Relaxed structures: I41/amd Sn(101) on Pm-3m YZn(111)

8 cells of Sn(101) on 7 of YZn(111), with [1-2-1] along [2-31]; the film is strained by +0.0% and −1.4% in the plane and +0.9% along its normal. The learned potential PET-MAD placed the film on the substrate, for up to three pairs of terminations. DFT then relaxed up to 6 Å on each side of the interface, with the rest of the substrate held and the rest of the film rigid, and the same atoms of each slab alone.

The interface (Sn80Y42Zn42), relaxed in r2SCAN+rVV10:
164
Lattice="-2.5123 13.0543 0 -10.0492 -8.7029 0 0 0 38.4" pbc="T T F"
Zn -10.049 -5.802 6.919
Zn -7.537 -1.451 6.919
Zn -2.512 -1.451 6.919
Zn -10.049 2.901 6.919
Zn -5.024 2.901 6.919
Zn -7.537 7.252 6.919
Zn -2.512 7.252 6.919
Y -10.048 -2.903 7.573
Y -5.024 -2.903 7.573
Y -7.536 1.448 7.573
Y -2.511 1.448 7.573
Y -10.048 5.799 7.573
Y -5.024 5.799 7.573
Y -2.511 10.151 7.573
Zn -7.539 -4.354 8.493
Zn -10.051 -0.002 8.493
Zn -5.027 -0.002 8.493
Zn -0.002 -0.002 8.493
Zn -7.539 4.349 8.493
Zn -2.514 4.349 8.493
Zn -5.027 8.701 8.493
Y -10.05 -5.805 9.668
Y -7.538 -1.453 9.668
Y -2.513 -1.453 9.668
Y -10.05 2.898 9.668
Y -5.025 2.898 9.668
Y -7.538 7.25 9.668
Y -2.513 7.25 9.668
Zn -10.048 -2.899 10.658
Zn -5.023 -2.899 10.658
Zn -7.535 1.452 10.658
Zn -2.511 1.452 10.658
Zn -10.048 5.803 10.658
Zn -5.023 5.803 10.658
Zn -2.511 10.155 10.658
Y -7.537 -4.351 11.683
Y -10.049 0 11.683
Y -5.025 0 11.683
Y 0 0 11.683
Y -7.537 4.351 11.683
Y -2.512 4.351 11.683
Y -5.025 8.703 11.683
Zn -2.52 -1.438 12.615
Zn -5.024 2.922 12.62
Zn -10.059 -5.769 12.7
Zn -7.536 -1.471 12.701
Zn -10.038 2.899 12.688
Zn -2.449 7.235 12.714
Zn -7.587 7.222 12.863
Y -5.011 5.864 13.611
Y -10.022 -2.906 13.741
Y -5.051 -2.939 13.698
Y -7.503 1.414 13.704
Y -2.492 1.441 13.697
Y -10.085 5.829 13.691
Y -2.512 10.157 13.661
Zn -7.497 -4.412 14.732
Zn -7.494 4.487 14.68
Zn -2.53 4.472 14.737
Zn -10.074 0.025 14.763
Zn -12.468 4.319 14.92
Zn -5.032 -0.032 14.997
Zn -5.186 8.563 15.009
Y -5.038 2.924 15.532
Y -2.454 -1.521 15.561
Y -10.178 -5.774 15.723
Y -7.585 -1.493 15.739
Y -9.862 2.945 15.651
Y -2.505 7.38 15.747
Y -7.649 7.152 16.06
Zn -5.031 5.958 16.437
Zn -4.886 -3.055 16.559
Zn -2.332 10.394 16.573
Zn -2.791 1.322 16.681
Zn -10.311 5.736 16.726
Zn -10.246 -2.782 16.797
Zn -7.165 1.196 16.785
Y -7.709 -4.184 17.82
Y -7.291 4.124 17.831
Y -2.897 4.308 17.853
Y -9.969 0.372 18.025
Y -0.55 -0.141 18.111
Y -4.496 9.211 18.205
Y -4.495 -0.75 18.284
Sn -5.098 2.193 18.517
Sn -10.177 3.452 18.72
Sn -10.265 -5.704 18.827
Sn -7.469 -1.242 18.901
Sn -2.038 7.09 18.87
Sn -8.89 6.448 19.093
Sn -5.528 6.48 19.053
Sn -4.877 -3.979 19.283
Sn -2.731 1.606 20.012
Sn -7.708 1.721 20.058
Sn -2.102 10.218 20.095
Sn -2.369 -1.555 20.346
Sn -8.816 -7.572 20.616
Sn -8.683 -3.6 20.728
Sn -7.124 4.817 20.939
Sn -2.759 4.957 20.888
Sn -9.903 -0.772 21.193
Sn -5.299 -0.735 21.562
Sn -4.35 8.419 21.659
Sn -5.97 -4.156 22.148
Sn -0.627 -0.348 22.472
Sn -10.565 -4.591 22.715
Sn -9.25 3.888 22.745
Sn -4.85 3.965 22.748
Sn -11.234 1.695 22.939
Sn -6.775 1.67 22.929
Sn -2.548 1.966 22.96
Sn -7.695 -1.732 23.146
Sn -6.421 6.77 23.11
Sn -2.085 6.956 23.096
Sn -7.992 -6.343 23.177
Sn -3.02 -2.203 23.201
Sn -9.893 -7.826 25.194
Sn -9.265 -3.475 25.194
Sn -4.868 -3.475 25.194
Sn -8.637 0.877 25.194
Sn -4.24 0.877 25.194
Sn -8.009 5.228 25.194
Sn -3.612 5.228 25.194
Sn -2.984 9.579 25.194
Sn -7.083 -5.392 25.932
Sn -10.851 -1.041 25.932
Sn -6.455 -1.041 25.932
Sn -2.058 -1.041 25.932
Sn -10.223 3.311 25.932
Sn -5.827 3.311 25.932
Sn -1.43 3.311 25.932
Sn -5.199 7.662 25.932
Sn -8.763 -6.851 27.995
Sn -8.135 -2.499 27.995
Sn -3.738 -2.499 27.995
Sn -11.903 1.852 27.995
Sn -7.507 1.852 27.995
Sn -3.11 1.852 27.995
Sn -6.879 6.203 27.995
Sn -2.482 6.203 27.995
Sn -10.345 -4.413 28.796
Sn -5.948 -4.413 28.796
Sn -9.717 -0.061 28.796
Sn -5.32 -0.061 28.796
Sn -0.923 -0.061 28.796
Sn -9.088 4.29 28.796
Sn -4.692 4.29 28.796
Sn -4.064 8.642 28.796
Sn -7.735 -5.967 30.756
Sn -7.107 -1.616 30.756
Sn -2.711 -1.616 30.756
Sn -10.876 2.736 30.756
Sn -6.479 2.736 30.756
Sn -2.083 2.736 30.756
Sn -5.851 7.087 30.756
Sn -1.455 7.087 30.756
Sn -9.908 -7.846 31.507
Sn -9.279 -3.495 31.507
Sn -4.883 -3.494 31.507
Sn -8.651 0.857 31.507
Sn -4.255 0.857 31.507
Sn -8.023 5.208 31.507
Sn -3.627 5.208 31.507
Sn -2.999 9.56 31.507

The strained slab of I41/amd Sn(101) alone (Sn80), relaxed in r2SCAN+rVV10:
80
Lattice="-2.5123 13.0543 0 -10.0492 -8.7029 0 0 0 25.6" pbc="T T F"
Sn -10.861 -1.038 6.724
Sn -10.23 3.289 6.735
Sn -5.835 3.305 6.714
Sn -5.192 7.613 6.732
Sn -7.108 -5.457 7.085
Sn -1.473 3.257 7.085
Sn -2.154 -1.151 7.176
Sn -6.544 -1.107 7.151
Sn -9.277 -7.389 7.706
Sn -4.316 -3.1 7.663
Sn -8.766 -2.999 7.665
Sn -3.71 1.392 7.685
Sn -7.997 1.5 7.742
Sn -7.298 5.742 7.744
Sn -2.95 5.825 7.742
Sn -2.276 10.109 7.74
Sn -9.848 -0.161 9.483
Sn -9.21 4.181 9.501
Sn -4.826 4.19 9.478
Sn -4.181 8.522 9.487
Sn -5.987 -4.469 9.728
Sn -10.401 -4.44 9.717
Sn -5.357 -0.073 9.726
Sn -0.941 -0.09 9.732
Sn -3.181 -2.069 10.434
Sn -7.623 -2.013 10.432
Sn -8.211 -6.413 10.472
Sn -11.344 2.275 10.531
Sn -7.003 2.344 10.533
Sn -2.605 2.342 10.452
Sn -6.319 6.627 10.535
Sn -1.976 6.693 10.537
Sn -9.903 -7.834 12.536
Sn -9.275 -3.482 12.536
Sn -4.878 -3.482 12.536
Sn -8.647 0.869 12.536
Sn -4.25 0.869 12.536
Sn -8.019 5.221 12.536
Sn -3.622 5.221 12.536
Sn -2.994 9.572 12.536
Sn -7.093 -5.399 13.275
Sn -10.861 -1.048 13.275
Sn -6.465 -1.048 13.275
Sn -2.068 -1.048 13.275
Sn -10.233 3.303 13.275
Sn -5.837 3.303 13.275
Sn -1.44 3.303 13.275
Sn -5.209 7.655 13.275
Sn -8.773 -6.858 15.338
Sn -8.145 -2.507 15.338
Sn -3.748 -2.507 15.338
Sn -11.913 1.845 15.338
Sn -7.517 1.845 15.338
Sn -3.12 1.845 15.338
Sn -6.889 6.196 15.338
Sn -2.492 6.196 15.338
Sn -10.355 -4.42 16.139
Sn -5.958 -4.42 16.139
Sn -9.727 -0.068 16.139
Sn -5.33 -0.068 16.139
Sn -0.934 -0.068 16.139
Sn -9.099 4.283 16.139
Sn -4.702 4.283 16.139
Sn -4.074 8.634 16.139
Sn -7.745 -5.974 18.098
Sn -7.117 -1.623 18.098
Sn -2.721 -1.623 18.098
Sn -10.886 2.728 18.098
Sn -6.489 2.728 18.098
Sn -2.093 2.728 18.098
Sn -5.861 7.08 18.098
Sn -1.465 7.08 18.098
Sn -9.918 -7.853 18.849
Sn -9.289 -3.502 18.849
Sn -4.893 -3.502 18.849
Sn -8.661 0.85 18.849
Sn -4.265 0.85 18.849
Sn -8.033 5.201 18.849
Sn -3.637 5.201 18.849
Sn -3.009 9.552 18.849

The interface (Sn80Y42Zn42), relaxed in r2SCAN+rVV10:
164
Lattice="-2.5123 13.0543 0 -10.0492 -8.7029 0 0 0 38.4" pbc="T T F"
Y -7.54 -4.354 6.939
Y -10.053 -0.002 6.939
Y -5.028 -0.002 6.939
Y -0.003 -0.002 6.939
Y -7.54 4.349 6.939
Y -2.516 4.349 6.939
Y -5.028 8.7 6.939
Zn -10.05 -5.805 7.822
Zn -7.538 -1.454 7.822
Zn -2.514 -1.454 7.822
Zn -10.05 2.898 7.822
Zn -5.026 2.898 7.822
Zn -7.538 7.249 7.822
Zn -2.514 7.249 7.822
Y -10.047 -2.903 8.872
Y -5.022 -2.903 8.872
Y -7.535 1.448 8.872
Y -2.51 1.448 8.872
Y -10.047 5.799 8.872
Y -5.022 5.799 8.872
Y -2.51 10.151 8.872
Zn -10.047 -8.703 9.898
Zn -7.535 -4.351 9.898
Zn -10.047 0 9.898
Zn -5.022 0 9.898
Zn -7.535 4.352 9.898
Zn -2.51 4.352 9.898
Zn -5.022 8.703 9.898
Y -10.05 -5.804 10.945
Y -7.538 -1.453 10.945
Y -2.513 -1.453 10.945
Y -10.05 2.899 10.945
Y -5.026 2.899 10.945
Y -7.538 7.25 10.945
Y -2.514 7.25 10.945
Zn -10.049 -2.901 11.951
Zn -5.025 -2.901 11.951
Zn -7.537 1.45 11.951
Zn -2.512 1.45 11.951
Zn -10.049 5.802 11.951
Zn -5.025 5.802 11.951
Zn -2.512 10.153 11.951
Y -7.543 -4.342 12.876
Y -5.025 0.018 12.942
Y -2.524 4.342 12.938
Y -5.02 8.711 12.943
Y -10.042 0.013 12.967
Y -12.554 4.341 12.974
Y -7.535 4.31 12.988
Zn -2.549 -1.436 14.05
Zn -10.047 2.891 13.986
Zn -10.015 -5.776 14.076
Zn -7.57 -1.479 14.075
Zn -5.025 2.886 14.102
Zn -2.508 7.224 14.069
Zn -7.516 7.288 14.076
Y -10.084 -2.909 14.931
Y -5.094 -2.907 14.868
Y -10.011 5.825 14.896
Y -5.047 5.804 14.924
Y -2.546 10.125 14.919
Y -7.497 1.393 15.016
Y -2.45 1.486 14.966
Zn -7.631 -4.306 15.842
Zn -4.941 -0.087 15.928
Zn -10.212 -0.132 16.006
Zn -12.461 4.424 16.014
Zn -2.443 4.456 16.002
Zn -5.339 8.68 16.009
Zn -7.375 4.354 16.083
Y -9.934 2.869 17.055
Y -2.224 -1.606 17.189
Y -10.04 -5.661 17.317
Y -7.463 -1.61 17.319
Y -2.972 7.289 17.322
Y -7.92 7.396 17.321
Y -4.799 2.878 17.354
Zn -4.745 -2.833 17.666
Zn -10.361 -2.623 17.75
Zn -10.287 5.655 17.802
Zn -5.622 5.741 17.75
Zn -2.322 1.269 17.914
Zn -2.187 10.146 17.861
Zn -7.363 1.56 18.036
Sn -4.856 -0.07 18.742
Sn -9.763 0.128 18.781
Sn -12.504 4.343 19.015
Sn -7.949 4.509 19.07
Sn -3.925 4.973 19.735
Sn -3.859 9.286 19.757
Sn -5.837 -3.703 19.895
Sn -7.663 -5.941 20.017
Sn -9.811 -3.955 19.991
Sn -5.977 7.32 19.988
Sn -2.03 2.793 20.091
Sn -1.62 7.138 20.311
Sn -2.687 -1.199 20.448
Sn -6.003 2.641 20.406
Sn -10.363 2.697 20.386
Sn -7.289 -1.032 20.52
Sn -9.354 -7.381 22.01
Sn -7.468 5.757 22.107
Sn -2.397 10.127 22.222
Sn -4.316 -2.916 22.313
Sn -8.062 1.486 22.325
Sn -3.577 1.516 22.337
Sn -8.647 -2.935 22.487
Sn -3.056 5.75 22.542
Sn -10.276 -0.468 23.081
Sn -0.764 3.776 23.146
Sn -6.408 -4.893 23.197
Sn -5.78 -0.454 23.152
Sn -1.402 -0.504 23.151
Sn -9.655 4.039 23.184
Sn -5.32 3.974 23.16
Sn -4.592 8.251 23.168
Sn -8.184 -6.236 25.201
Sn -7.556 -1.885 25.201
Sn -3.159 -1.885 25.201
Sn -11.324 2.466 25.201
Sn -6.928 2.466 25.201
Sn -2.531 2.466 25.201
Sn -6.3 6.818 25.201
Sn -1.903 6.818 25.201
Sn -9.77 -3.802 25.94
Sn -5.374 -3.802 25.94
Sn -9.142 0.549 25.94
Sn -4.746 0.549 25.94
Sn -0.349 0.549 25.94
Sn -8.514 4.901 25.94
Sn -4.118 4.901 25.94
Sn -3.49 9.252 25.94
Sn -7.054 -5.261 28.003
Sn -10.822 -0.91 28.003
Sn -6.426 -0.91 28.003
Sn -2.029 -0.91 28.003
Sn -10.194 3.442 28.003
Sn -5.798 3.442 28.003
Sn -1.401 3.442 28.003
Sn -5.17 7.793 28.003
Sn -9.264 -7.174 28.804
Sn -8.636 -2.823 28.804
Sn -4.239 -2.823 28.804
Sn -8.008 1.529 28.804
Sn -3.611 1.529 28.804
Sn -7.38 5.88 28.804
Sn -2.983 5.88 28.804
Sn -2.355 10.232 28.804
Sn -10.423 -4.377 30.763
Sn -6.026 -4.377 30.763
Sn -9.795 -0.026 30.763
Sn -5.398 -0.026 30.763
Sn -1.002 -0.026 30.763
Sn -9.167 4.326 30.763
Sn -4.77 4.326 30.763
Sn -4.142 8.677 30.763
Sn -8.199 -6.256 31.514
Sn -7.571 -1.905 31.514
Sn -3.174 -1.905 31.514
Sn -11.339 2.447 31.514
Sn -6.942 2.447 31.514
Sn -2.546 2.447 31.514
Sn -6.314 6.798 31.514
Sn -1.918 6.798 31.514
